Relaxed structures: R-3m KLaO2(0001) on R-3m NiBr2(0001)

2 cells of KLaO2(0001) on 2 of NiBr2(0001), with [11-20] along [11-20]; the film is strained by −1.6% and −1.6% in the plane and +1.2% along its normal. The learned potential PET-MAD placed the film on the substrate, for up to three pairs of terminations. DFT then relaxed up to 6 Å on each side of the interface, with the rest of the substrate held and the rest of the film rigid, and the same atoms of each slab alone.

The interface (12 Br, 6 K, 6 La, 6 Ni and 12 O atoms), relaxed in r2SCAN+rVV10:
42
Lattice="3.6429 0 0 0 6.3097 0 0 0 50.4" pbc="T T F"
Br 0 0 7.197
Br 1.821 3.155 7.197
Ni 1.821 1.052 8.616
Ni 0 4.206 8.616
Br 0 2.103 10.035
Br 1.821 5.258 10.035
Br 1.821 1.052 13.268
Br 0 4.206 13.268
Ni 0 2.103 14.687
Ni 1.821 5.258 14.687
Br 0 0 16.106
Br 1.821 3.155 16.106
Br 1.817 5.253 19.339
Br 3.64 2.096 19.355
Ni 1.819 3.16 20.75
Ni 3.637 6.295 20.745
Br 1.811 1.048 22.203
Br 3.641 4.199 22.199
K 3.509 6.212 24.971
O 1.676 1.003 26.641
O 3.496 4.393 26.831
La 3.495 2.205 27.745
La 1.674 5.345 28.033
O 1.673 3.171 29.089
O 3.494 0.151 29.195
K 1.67 1.146 31.015
K 3.491 4.301 31.015
O 3.491 2.197 32.908
O 1.669 5.352 32.908
La 3.491 0.095 34.136
La 1.669 3.249 34.136
O 1.671 1.147 35.363
O 3.492 4.302 35.363
K 3.491 2.197 37.255
K 1.67 5.352 37.255
O 3.491 0.044 39.083
O 1.671 3.32 39.169
La 1.67 1.158 40.24
La 3.49 4.293 40.502
O 3.496 2.13 41.461
O 1.671 5.479 41.656
K 3.494 0.287 43.233

The strained slab of R-3m KLaO2(0001) alone (6 K, 6 La and 12 O atoms), relaxed in r2SCAN+rVV10:
24
Lattice="3.6429 0 0 0 6.3097 0 0 0 32" pbc="T T F"
K 3.486 6.204 6.934
O 1.664 0.997 8.437
O 3.486 4.388 8.665
La 3.485 2.212 9.617
La 1.664 5.347 9.906
O 1.664 3.169 10.936
O 3.485 0.166 11.04
K 1.663 1.151 12.882
K 3.485 4.306 12.882
O 3.484 2.202 14.775
O 1.663 5.357 14.775
La 3.484 0.1 16.002
La 1.663 3.255 16.002
O 1.664 1.152 17.229
O 3.485 4.307 17.229
K 3.485 2.203 19.122
K 1.663 5.358 19.122
O 3.485 0.05 20.949
O 1.665 3.325 21.035
La 1.663 1.163 22.107
La 3.483 4.299 22.368
O 3.489 2.135 23.327
O 1.664 5.484 23.522
K 3.487 0.293 25.1
